Relaxed structures from a DFT study of Ag on Al's site at the 1/2⟨110⟩ 60° dislocation in Al (Fm-3m)

They can include metastable forms and reference structures, such as a clean host or a free molecule. Learned potentials proposed many of the starting structures, and made any amorphous part.

The defect in the dipole's cell (AgAl629), relaxed in PBEsol with the first 423 atoms held:
630
Lattice="43.3893 0 -0.7098 1.2841 27.7781 0.7352 0 0 8.5178" pbc="T T T"
Al 42.283 10.453 -0.291
Al 39.009 12.646 -0.262
Al 27.617 3.15 -0.191
Al 22.583 3.271 -0.233
Al 24.313 5.518 -0.17
Al 40.767 8.048 -0.192
Al 37.442 10.248 -0.186
Al 36.067 0.99 -0.058
Al 32.639 3.179 -0.118
Al 37.671 3.33 -0.068
Al 29.294 5.449 -0.14
Al 34.268 5.519 -0.109
Al 39.254 5.678 -0.104
Al 26.018 7.792 -0.125
Al 30.944 7.769 -0.119
Al 21.109 7.94 -0.125
Al 35.867 7.873 -0.133
Al 41.154 1.187 -0.003
Al 42.734 3.523 -0.03
Al 2.209 8.272 0.344
Al 3.698 10.674 0.251
Al 0.896 5.864 0.652
Al 2.873 1.386 0.794
Al 4.491 3.717 0.83
Al 39.265 24.295 0.781
Al 44.328 24.488 0.819
Al 40.845 26.63 0.753
Al 41.233 19.77 0.943
Al 42.745 22.14 0.854
Al 8.019 1.49 0.991
Al 42.991 15.171 1.014
Al 39.718 17.365 1.043
Al 18.273 1.177 1.109
Al 13.153 1.408 1.09
Al 9.747 3.768 1.118
Al 6.125 5.994 1.135
Al 41.42 12.756 1.096
Al 38.171 14.949 1.142
Al 25.104 3.194 1.203
Al 20.053 3.373 1.179
Al 14.944 3.61 1.175
Al 21.814 5.596 1.242
Al 43.195 8.152 1.166
Al 39.868 10.345 1.187
Al 36.594 12.546 1.214
Al 33.527 0.907 1.316
Al 30.129 3.143 1.265
Al 35.153 3.246 1.332
Al 26.805 5.466 1.262
Al 31.78 5.468 1.298
Al 36.758 5.592 1.316
Al 16.768 5.804 1.251
Al 41.759 5.77 1.322
Al 11.492 6.012 1.274
Al 28.48 7.762 1.299
Al 33.406 7.808 1.298
Al 23.559 7.853 1.292
Al 18.676 8.045 1.302
Al 38.322 7.954 1.264
Al 13.914 8.303 1.338
Al 35.008 10.167 1.269
Al 38.609 1.086 1.392
Al 40.196 3.424 1.367
Al 9.278 8.399 1.398
Al 15.6 10.571 1.396
Al 17.28 12.84 1.433
Al 10.841 10.766 1.463
Al 12.485 13.056 1.479
Al 14.131 15.335 1.505
Al 9.285 15.421 1.545
Al 15.8 17.611 1.541
Al 2.543 26.828 1.519
Al 4.59 8.361 1.597
Al 6.091 10.733 1.584
Al 7.673 13.087 1.55
Al 4.438 15.35 1.617
Al 1.169 17.57 1.647
Al 6.042 17.709 1.586
Al 10.927 17.733 1.557
Al 2.744 19.945 1.594
Al 12.593 20.028 1.586
Al 7.667 20.05 1.58
Al 4.342 22.299 1.57
Al 14.298 22.302 1.631
Al 9.317 22.37 1.6
Al 5.97 24.639 1.578
Al 7.621 26.969 1.622
Al 2.851 12.971 1.67
Al 16.026 24.549 1.694
Al 10.992 24.67 1.651
Al 12.698 26.944 1.728
Al 1.298 10.569 1.763
Al 17.784 26.762 1.766
Al 1.9 3.621 2.147
Al 38.295 26.529 2.14
Al 0.314 1.288 2.159
Al 3.465 5.945 2.217
Al 41.802 24.394 2.223
Al 43.389 26.731 2.198
Al 5.437 1.463 2.298
Al 43.678 19.864 2.326
Al 40.24 22.048 2.268
Al 7.12 3.751 2.441
Al 43.83 12.869 2.449
Al 42.132 17.473 2.403
Al 38.805 19.665 2.425
Al 15.714 1.298 2.523
Al 10.59 1.477 2.476
Al 42.283 10.453 2.548
Al 40.58 15.061 2.495
Al 27.617 3.15 2.649
Al 22.583 3.271 2.606
Al 17.508 3.488 2.596
Al 12.357 3.721 2.583
Al 40.767 8.048 2.648
Al 39.009 12.646 2.577
Al 32.639 3.179 2.722
Al 29.294 5.449 2.7
Al 24.312 5.518 2.669
Al 34.268 5.519 2.73
Al 19.304 5.694 2.663
Al 39.254 5.678 2.736
Al 14.176 5.92 2.684
Al 8.78 6.023 2.666
Al 26.018 7.792 2.714
Al 30.943 7.769 2.72
Al 21.109 7.94 2.714
Al 35.867 7.873 2.706
Al 16.274 8.166 2.736
Al 37.442 10.248 2.653
Al 36.067 0.99 2.781
Al 41.154 1.187 2.837
Al 37.671 3.33 2.771
Al 42.734 3.523 2.809
Al 11.592 8.408 2.785
Al 17.988 10.436 2.791
Al 13.221 10.698 2.846
Al 6.946 8.365 2.88
Al 8.466 10.761 2.934
Al 14.886 12.964 2.875
Al 10.078 13.096 2.929
Al 11.711 15.399 2.942
Al 5.264 13.044 3.023
Al 6.861 15.402 2.995
Al 3.602 17.651 3.031
Al 8.484 17.739 2.988
Al 13.367 17.689 2.969
Al 5.204 20.01 3.003
Al 15.051 19.967 3.008
Al 10.131 20.057 3.002
Al 1.852 22.226 2.984
Al 6.83 22.35 3.002
Al 11.806 22.353 3.037
Al 3.457 24.572 2.968
Al 8.481 24.676 3.034
Al 5.082 26.911 2.983
Al 3.698 10.674 3.091
Al 2.017 15.271 3.087
Al 13.506 24.626 3.097
Al 10.161 26.978 3.105
Al 2.209 8.272 3.184
Al 15.237 26.868 3.173
Al 0.896 5.864 3.491
Al 2.873 1.386 3.633
Al 39.265 24.295 3.62
Al 40.845 26.63 3.592
Al 4.491 3.717 3.669
Al 42.745 22.14 3.694
Al 44.328 24.488 3.658
Al 8.019 1.49 3.83
Al 41.233 19.77 3.782
Al 18.273 1.177 3.948
Al 13.153 1.408 3.929
Al 41.42 12.756 3.935
Al 42.991 15.171 3.853
Al 39.718 17.365 3.882
Al 25.104 3.194 4.042
Al 20.053 3.373 4.018
Al 14.944 3.61 4.014
Al 9.747 3.768 3.958
Al 6.125 5.994 3.974
Al 43.195 8.152 4.005
Al 39.868 10.345 4.027
Al 38.171 14.949 3.981
Al 30.129 3.143 4.105
Al 26.805 5.466 4.102
Al 31.78 5.468 4.137
Al 21.814 5.596 4.082
Al 16.768 5.804 4.09
Al 11.492 6.012 4.114
Al 28.48 7.762 4.138
Al 33.406 7.808 4.137
Al 23.559 7.853 4.131
Al 18.676 8.045 4.142
Al 38.322 7.954 4.104
Al 35.008 10.167 4.108
Al 36.594 12.546 4.053
Al 33.527 0.907 4.155
Al 38.609 1.086 4.231
Al 35.153 3.246 4.171
Al 40.196 3.424 4.206
Al 36.758 5.592 4.155
Al 41.759 5.77 4.161
Al 13.914 8.303 4.177
Al 9.278 8.399 4.238
Al 15.6 10.571 4.235
Al 10.841 10.766 4.302
Al 17.28 12.84 4.272
Al 12.485 13.056 4.318
Al 14.131 15.335 4.344
Al 4.59 8.361 4.436
Al 6.091 10.733 4.423
Al 7.673 13.087 4.389
Al 9.285 15.421 4.384
Al 15.8 17.611 4.38
Al 6.042 17.709 4.425
Al 10.927 17.733 4.397
Al 2.744 19.945 4.433
Al 12.593 20.028 4.425
Al 7.667 20.05 4.419
Al 4.342 22.299 4.409
Al 9.317 22.37 4.44
Al 5.97 24.639 4.417
Al 2.543 26.828 4.358
Al 2.851 12.971 4.509
Al 4.438 15.35 4.456
Al 1.169 17.57 4.487
Al 14.298 22.302 4.47
Al 16.026 24.549 4.533
Al 10.992 24.67 4.49
Al 7.621 26.969 4.461
Al 1.298 10.569 4.602
Al 17.784 26.762 4.605
Al 12.698 26.944 4.567
Al 0.314 1.288 4.998
Al 1.9 3.621 4.986
Al 38.295 26.529 4.98
Al 43.389 26.731 5.037
Al 5.437 1.463 5.137
Al 3.465 5.945 5.056
Al 40.24 22.048 5.107
Al 41.802 24.394 5.062
Al 42.132 17.473 5.243
Al 43.678 19.864 5.165
Al 10.59 1.477 5.316
Al 7.12 3.751 5.281
Al 43.83 12.869 5.289
Al 40.58 15.061 5.334
Al 38.805 19.665 5.265
Al 15.714 1.298 5.362
Al 22.583 3.271 5.445
Al 17.508 3.488 5.436
Al 12.357 3.721 5.422
Al 42.283 10.453 5.387
Al 39.009 12.646 5.417
Al 27.617 3.15 5.488
Al 29.294 5.449 5.539
Al 24.312 5.518 5.508
Al 19.304 5.694 5.502
Al 14.176 5.92 5.523
Al 8.78 6.023 5.506
Al 35.867 7.873 5.545
Al 40.767 8.048 5.487
Al 37.442 10.248 5.493
Al 36.067 0.99 5.62
Al 32.639 3.179 5.561
Al 37.671 3.33 5.61
Al 42.734 3.523 5.648
Al 34.268 5.519 5.57
Al 39.254 5.678 5.575
Al 26.018 7.792 5.553
Al 30.944 7.769 5.56
Al 21.109 7.94 5.553
Al 16.274 8.166 5.576
Al 11.592 8.408 5.624
Al 17.988 10.436 5.63
Al 41.154 1.187 5.676
Al 6.946 8.365 5.72
Al 13.221 10.698 5.685
Al 14.886 12.964 5.714
Al 8.466 10.761 5.773
Al 10.078 13.096 5.768
Al 6.861 15.402 5.835
Al 11.711 15.399 5.781
Al 8.484 17.739 5.827
Al 13.367 17.689 5.809
Al 5.204 20.01 5.842
Al 15.051 19.967 5.847
Al 10.131 20.057 5.841
Al 1.852 22.226 5.823
Al 6.83 22.35 5.841
Al 3.457 24.572 5.807
Al 5.082 26.911 5.823
Al 3.698 10.674 5.93
Al 5.264 13.044 5.863
Al 2.017 15.271 5.926
Al 3.602 17.651 5.871
Al 11.806 22.353 5.877
Al 13.506 24.626 5.936
Al 8.481 24.676 5.873
Al 10.161 26.978 5.945
Al 2.209 8.272 6.023
Al 15.237 26.868 6.012
Al 0.896 5.864 6.33
Al 40.845 26.63 6.432
Al 2.873 1.386 6.472
Al 4.491 3.717 6.508
Al 42.745 22.14 6.533
Al 39.265 24.295 6.459
Al 44.328 24.488 6.497
Al 41.233 19.77 6.622
Al 8.019 1.49 6.669
Al 42.991 15.171 6.692
Al 39.718 17.365 6.722
Al 18.273 1.177 6.787
Al 13.153 1.408 6.769
Al 9.747 3.768 6.797
Al 6.125 5.994 6.814
Al 43.195 8.152 6.845
Al 41.42 12.756 6.775
Al 38.171 14.949 6.82
Al 30.129 3.143 6.944
Al 25.104 3.194 6.882
Al 20.053 3.373 6.858
Al 14.944 3.61 6.853
Al 26.805 5.466 6.941
Al 21.814 5.596 6.921
Al 16.768 5.804 6.929
Al 38.322 7.954 6.943
Al 35.008 10.167 6.948
Al 39.868 10.345 6.866
Al 36.594 12.546 6.893
Al 33.527 0.907 6.995
Al 35.153 3.246 7.01
Al 40.196 3.424 7.046
Al 31.78 5.468 6.976
Al 36.758 5.592 6.995
Al 41.759 5.77 7
Al 11.493 6.012 6.953
Al 28.48 7.762 6.977
Al 33.406 7.808 6.976
Al 23.559 7.853 6.971
Al 18.676 8.045 6.981
Al 13.914 8.303 7.016
Al 38.609 1.086 7.071
Al 9.278 8.399 7.077
Al 15.6 10.571 7.074
Al 10.841 10.766 7.142
Al 17.28 12.84 7.112
Al 7.673 13.087 7.228
Al 12.485 13.056 7.157
Al 14.131 15.335 7.183
Al 9.285 15.421 7.223
Al 15.8 17.611 7.219
Al 10.927 17.733 7.236
Al 4.342 22.299 7.248
Al 2.543 26.828 7.197
Al 4.59 8.361 7.275
Al 6.091 10.733 7.262
Al 2.851 12.971 7.348
Al 4.438 15.35 7.295
Al 1.169 17.57 7.326
Al 6.042 17.709 7.265
Al 2.744 19.945 7.273
Al 12.593 20.028 7.264
Al 7.667 20.05 7.258
Al 14.298 22.302 7.31
Al 9.317 22.37 7.279
Al 5.97 24.639 7.256
Al 10.992 24.67 7.33
Al 7.621 26.969 7.301
Al 1.298 10.569 7.442
Al 16.026 24.549 7.372
Al 17.784 26.762 7.445
Al 12.698 26.944 7.406
Al 0.314 1.288 7.838
Al 1.9 3.621 7.826
Al 38.295 26.529 7.819
Al 3.465 5.945 7.895
Al 40.24 22.048 7.947
Al 41.802 24.394 7.901
Al 43.389 26.731 7.876
Al 5.437 1.463 7.977
Al 43.678 19.864 8.005
Al 7.12 3.751 8.12
Al 43.83 12.869 8.128
Al 42.132 17.473 8.082
Al 38.805 19.665 8.104
Al 15.714 1.298 8.202
Al 10.59 1.477 8.155
Al 40.58 15.061 8.174
Al 17.508 3.488 8.275
Al 12.357 3.721 8.262
Al 19.304 5.694 8.341
Al 8.78 6.023 8.345
Al 14.176 5.92 8.362
Al 16.274 8.166 8.415
Al 11.592 8.408 8.464
Al 17.988 10.436 8.47
Al 13.221 10.698 8.524
Al 6.946 8.365 8.559
Al 8.466 10.761 8.613
Al 14.886 12.964 8.553
Al 10.078 13.096 8.607
Al 11.711 15.399 8.621
Al 13.367 17.689 8.648
Al 3.457 24.572 8.647
Al 5.264 13.044 8.702
Al 6.861 15.402 8.674
Al 3.602 17.651 8.71
Al 8.484 17.739 8.667
Al 5.204 20.01 8.681
Al 15.051 19.967 8.687
Al 10.131 20.057 8.68
Al 1.852 22.226 8.663
Al 6.83 22.35 8.681
Al 11.806 22.353 8.716
Al 8.481 24.676 8.713
Al 5.082 26.911 8.662
Al 2.017 15.271 8.766
Al 13.506 24.626 8.776
Al 10.161 26.978 8.784
Al 15.237 26.868 8.852
Al 25.912 0.878 -0.266
Al 20.824 1.06 -0.305
Al 30.987 0.85 -0.161
Al 34.175 12.467 -0.156
Al 27.684 10.083 -0.098
Al 32.57 10.108 -0.125
Al 22.811 10.211 -0.08
Al 29.328 12.392 -0.086
Al 30.945 14.727 -0.09
Al 24.482 12.484 -0.044
Al 26.131 14.764 -0.02
Al 29.34 19.431 0.058
Al 27.097 21.807 0.196
Al 32.484 21.825 0.332
Al 28.856 24.048 0.341
Al 23.653 24.22 0.291
Al 25.456 26.415 0.373
Al 30.586 26.327 0.473
Al 34.113 24.101 0.63
Al 35.736 26.432 0.666
Al 37.713 21.955 0.807
Al 23.373 0.954 1.128
Al 36.404 19.545 1.12
Al 28.448 0.841 1.196
Al 34.917 17.144 1.211
Al 25.243 10.13 1.331
Al 30.128 10.079 1.312
Al 31.751 12.414 1.304
Al 33.351 14.773 1.276
Al 20.391 10.315 1.353
Al 26.901 12.415 1.356
Al 22.072 12.588 1.392
Al 28.54 14.711 1.369
Al 23.729 14.861 1.426
Al 30.15 17.058 1.354
Al 31.674 19.45 1.419
Al 18.94 15.114 1.469
Al 25.394 17.124 1.458
Al 20.626 17.388 1.509
Al 27.028 19.401 1.525
Al 22.339 19.663 1.566
Al 17.502 19.881 1.587
Al 29.805 21.787 1.629
Al 24.433 21.904 1.616
Al 19.301 22.126 1.641
Al 26.246 24.105 1.726
Al 21.096 24.337 1.706
Al 28.018 26.344 1.826
Al 22.893 26.527 1.78
Al 31.479 24.061 1.862
Al 33.168 26.354 2.003
Al 35.143 21.875 2.077
Al 36.708 24.198 2.152
Al 20.825 1.061 2.534
Al 37.314 17.248 2.539
Al 25.911 0.875 2.573
Al 35.762 14.846 2.63
Al 30.988 0.849 2.678
Al 27.685 10.084 2.742
Al 32.57 10.108 2.714
Al 34.175 12.467 2.682
Al 30.945 14.729 2.748
Al 32.526 17.081 2.714
Al 34.027 19.457 2.706
Al 22.811 10.21 2.76
Al 29.328 12.392 2.753
Al 24.481 12.486 2.794
Al 19.673 12.71 2.831
Al 26.132 14.763 2.82
Al 27.78 17.046 2.828
Al 21.335 14.986 2.868
Al 16.542 15.236 2.908
Al 23.016 17.259 2.907
Al 18.222 17.508 2.948
Al 29.34 19.41 2.899
Al 24.708 19.528 2.969
Al 19.936 19.777 2.999
Al 27.093 21.796 3.035
Al 21.838 22.022 3.054
Al 16.794 22.224 3.059
Al 23.661 24.214 3.129
Al 18.554 24.448 3.123
Al 32.48 21.823 3.17
Al 28.846 24.045 3.181
Al 25.455 26.415 3.214
Al 20.335 26.646 3.193
Al 30.585 26.323 3.312
Al 34.114 24.101 3.47
Al 35.734 26.431 3.505
Al 37.713 21.954 3.646
Al 28.448 0.84 4.035
Al 23.373 0.953 3.968
Al 34.917 17.143 4.049
Al 36.405 19.544 3.96
Al 31.752 12.415 4.142
Al 33.351 14.772 4.116
Al 25.243 10.129 4.17
Al 30.127 10.077 4.151
Al 20.391 10.315 4.192
Al 26.902 12.414 4.195
Al 22.072 12.588 4.232
Al 28.541 14.709 4.207
Al 30.151 17.054 4.202
Al 23.728 14.861 4.265
Al 18.941 15.113 4.308
Al 25.396 17.123 4.291
Al 27.033 19.396 4.345
Al 31.676 19.448 4.256
Al 20.625 17.388 4.35
Al 22.338 19.662 4.408
Al 17.502 19.881 4.426
Al 29.8 21.786 4.472
Al 24.427 21.907 4.467
Al 19.302 22.127 4.478
Al 21.095 24.338 4.545
Al 26.245 24.105 4.564
Al 22.893 26.528 4.616
Al 31.475 24.055 4.702
Al 28.018 26.342 4.667
Al 33.166 26.352 4.842
Al 35.145 21.874 4.914
Al 36.71 24.197 4.991
Al 25.913 0.877 5.414
Al 20.825 1.06 5.374
Al 37.315 17.248 5.378
Al 30.986 0.848 5.517
Al 34.175 12.467 5.522
Al 35.763 14.847 5.47
Al 34.029 19.454 5.545
Al 27.683 10.083 5.581
Al 32.571 10.108 5.553
Al 22.812 10.21 5.598
Al 29.327 12.391 5.593
Al 24.482 12.483 5.632
Al 30.944 14.727 5.59
Al 32.528 17.081 5.556
Al 19.674 12.711 5.671
Al 26.131 14.759 5.659
Al 21.334 14.987 5.707
Al 16.541 15.235 5.746
Al 27.784 17.03 5.667
Al 23.022 17.261 5.745
Al 29.343 19.414 5.74
Al 18.22 17.507 5.788
Al 24.708 19.536 5.81
Al 19.935 19.776 5.84
Al 27.093 21.801 5.874
Al 21.824 22.026 5.891
Al 16.794 22.224 5.898
Al 32.501 21.823 6.006
Al 28.848 24.04 6.025
Al 23.65 24.224 5.966
Al 18.553 24.449 5.961
Al 20.334 26.647 6.032
Al 30.582 26.324 6.149
Al 25.457 26.414 6.054
Al 34.12 24.104 6.307
Al 35.738 26.433 6.344
Al 37.713 21.955 6.486
Al 23.372 0.955 6.808
Al 36.407 19.545 6.798
Al 28.446 0.841 6.875
Al 34.917 17.143 6.89
Al 25.243 10.129 7.008
Al 30.128 10.077 6.99
Al 20.391 10.315 7.032
Al 26.901 12.415 7.035
Al 31.752 12.415 6.982
Al 28.537 14.715 7.05
Al 33.352 14.772 6.956
Al 30.158 17.047 7.041
Al 22.072 12.589 7.071
Al 23.727 14.855 7.104
Al 18.941 15.115 7.147
Al 25.394 17.117 7.131
Al 31.666 19.451 7.097
Al 20.63 17.388 7.189
Ag 27.032 19.413 7.189
Al 22.346 19.666 7.245
Al 17.501 19.881 7.266
Al 29.873 21.808 7.312
Al 24.379 21.921 7.303
Al 19.301 22.127 7.318
Al 26.242 24.086 7.4
Al 21.092 24.34 7.384
Al 31.498 24.075 7.542
Al 28.014 26.339 7.505
Al 22.891 26.528 7.457
Al 33.174 26.358 7.681
Al 35.141 21.874 7.754
Al 36.707 24.197 7.831
Al 37.315 17.248 8.217
Al 35.763 14.847 8.309
Al 32.529 17.082 8.393
Al 34.025 19.457 8.383
Al 19.674 12.711 8.51
Al 21.334 14.987 8.546
Al 27.779 17.044 8.508
Al 16.541 15.235 8.586
Al 23.022 17.261 8.583
Al 18.22 17.507 8.626
Al 24.708 19.533 8.64
Al 19.935 19.776 8.677
Al 21.824 22.025 8.734
Al 16.795 22.224 8.737
Al 18.554 24.448 8.801
Al 20.334 26.647 8.871
